Relaxed crystal structures

Co2Sc2Se5 (I4/mmm), relaxed in r2SCAN+rVV10:
{"group": "I4/mmm", "cell": {"a": 3.479, "c": 29.272}, "sites": [["Co", "4d", 0, 0.5, 0.25], ["Sc", "4e", 0, 0, 0.4326], ["Se", "2a", 0, 0, 0], ["Se", "4e", 0, 0, 0.1102], ["Se", "4e", 0, 0, 0.3004]]}

Co2Sc2Se5 (C2/m), relaxed in r2SCAN+rVV10:
{"group": "C2/m", "cell": {"a": 12.717, "b": 3.872, "c": 9.588, "beta": 120.55}, "sites": [["Co", "4i", 0.7991, 0, 0.4323], ["Sc", "4i", 0.5947, 0, 0.9], ["Se", "2a", 0, 0, 0], ["Se", "4i", 0.8059, 0, 0.1879], ["Se", "4i", 0.6025, 0, 0.4077]]}

Co2Sc2Se5 (Cm), relaxed in r2SCAN+rVV10:
{"group": "Cm", "cell": {"a": 6.678, "b": 11.553, "c": 31.532, "beta": 94.15}, "sites": [["Se", "2a", 0, 0, 0], ["Se", "4b", 0.0038, 0.334, 0], ["Sc", "2a", 0.6863, 0, 0.0507], ["Se", "2a", 0.3751, 0, 0.0998], ["Se", "4b", 0.3678, 0.3359, 0.1005], ["Sc", "2a", 0.0533, 0, 0.1493], ["Sc", "4b", 0.0534, 0.3337, 0.1492], ["Se", "2a", 0.7314, 0, 0.1985], ["Se", "4b", 0.7392, 0.3358, 0.1978], ["Sc", "2a", 0.4201, 0, 0.2483], ["Se", "2a", 0.1087, 0, 0.2974], ["Se", "4b", 0.1009, 0.3358, 0.2981], ["Sc", "2a", 0.7868, 0, 0.3469], ["Sc", "4b", 0.7868, 0.3337, 0.3469], ["Se", "2a", 0.4649, 0, 0.3962], ["Se", "4b", 0.4723, 0.3359, 0.3954], ["Sc", "2a", 0.1543, 0, 0.4459], ["Se", "2a", 0.8419, 0, 0.4954], ["Se", "4b", 0.8344, 0.3356, 0.4954], ["Sc", "2a", 0.5195, 0, 0.5444], ["Sc", "4b", 0.5209, 0.334, 0.5445], ["Se", "2a", 0.2037, 0, 0.5926], ["Se", "4b", 0.2033, 0.3333, 0.5918], ["Co", "2a", 0.2302, 0, 0.6688], ["Co", "4b", 0.2286, 0.3334, 0.6676], ["Se", "2a", 0.9043, 0, 0.6935], ["Se", "4b", 0.9041, 0.3335, 0.6937], ["Co", "2a", 0.93, 0, 0.769], ["Co", "4b", 0.928, 0.3347, 0.7697], ["Se", "2a", 0.6044, 0, 0.7958], ["Se", "4b", 0.6028, 0.3327, 0.7949], ["Co", "2a", 0.6284, 0, 0.8723], ["Co", "4b", 0.627, 0.3332, 0.8703], ["Se", "2a", 0.3005, 0, 0.8966], ["Se", "4b", 0.3029, 0.3329, 0.8967], ["Co", "2a", 0.3286, 0, 0.9721], ["Co", "4b", 0.3262, 0.3335, 0.9725]]}

CoSe (P42/mnm), relaxed in r2SCAN+rVV10:
{"group": "P4_2/mnm", "cell": {"a": 6.625, "c": 3.919}, "sites": [["Co", "4g", 0.3414, 0.6586, 0], ["Se", "4f", 0.3011, 0.3011, 0]]}

Co2Sc2Se5 (C2/m), relaxed in r2SCAN+rVV10:
{"group": "C2/m", "cell": {"a": 11.702, "b": 5.334, "c": 8.337, "beta": 134.07}, "sites": [["Sc", "4i", 0.4024, 0, 0.2016], ["Co", "4i", 0.7823, 0, 0.3771], ["Se", "4i", 0.1012, 0, 0.7878], ["Se", "4i", 0.2961, 0, 0.4057], ["Se", "2b", 0, 0.5, 0]]}

Co2Sc2Se5 (P-1), relaxed in r2SCAN+rVV10:
{"group": "P-1", "cell": {"a": 10.187, "b": 7.689, "c": 10.874, "alpha": 89.71, "beta": 74.71, "gamma": 79.38}, "sites": [["Co", "2i", 0.2134, 0.9305, 0.0767], ["Co", "2i", 0.213, 0.9383, 0.8144], ["Co", "2i", 0.0035, 0.2622, 0.127], ["Co", "2i", -0.0008, 0.2655, 0.8762], ["Sc", "1b", 0, 0, 0.5], ["Sc", "1g", 0, 0.5, 0.5], ["Sc", "2i", 0.4293, 0.3815, 0.8993], ["Sc", "2i", 0.3915, 0.9014, 0.3971], ["Sc", "2i", 0.3955, 0.4044, 0.392], ["Se", "2i", 0.0001, -0.0027, 0.2488], ["Se", "2i", 0.0025, 0.4994, 0.2527], ["Se", "2i", 0.2061, 0.1921, 0.9478], ["Se", "2i", 0.2038, 0.685, 0.9462], ["Se", "2i", 0.4062, 0.9213, 0.1537], ["Se", "2i", 0.4021, 0.4017, 0.1471], ["Se", "2i", 0.4142, 0.8932, 0.6403], ["Se", "2i", 0.4136, 0.3942, 0.6499], ["Se", "2i", 0.1937, 0.2017, 0.4557], ["Se", "2i", 0.1917, 0.7041, 0.4569]]}

CoSc2Se4 (Fd-3m), relaxed in r2SCAN+rVV10:
{"group": "Fd-3m", "origin": 2, "cell": {"a": 10.91}, "sites": [["Co", "8a", 0.125, 0.125, 0.125], ["Sc", "16d", 0.5, 0.5, 0.5], ["Se", "32e", 0.2531, 0.2531, 0.2531]]}

Co2Sc2Se5 (P3m1), relaxed in r2SCAN+rVV10:
{"group": "P3m1", "cell": {"a": 3.856, "c": 15.742}, "sites": [["Co", "1a", 0, 0, 0], ["Co", "1b", "1/3", "2/3", 0.1015], ["Sc", "1a", 0, 0, 0.4374], ["Sc", "1a", 0, 0, 0.6657], ["Se", "1a", 0, 0, 0.1531], ["Se", "1b", "1/3", "2/3", 0.5516], ["Se", "1b", "1/3", "2/3", 0.9483], ["Se", "1c", "2/3", "1/3", 0.3532], ["Se", "1c", "2/3", "1/3", 0.7501]]}
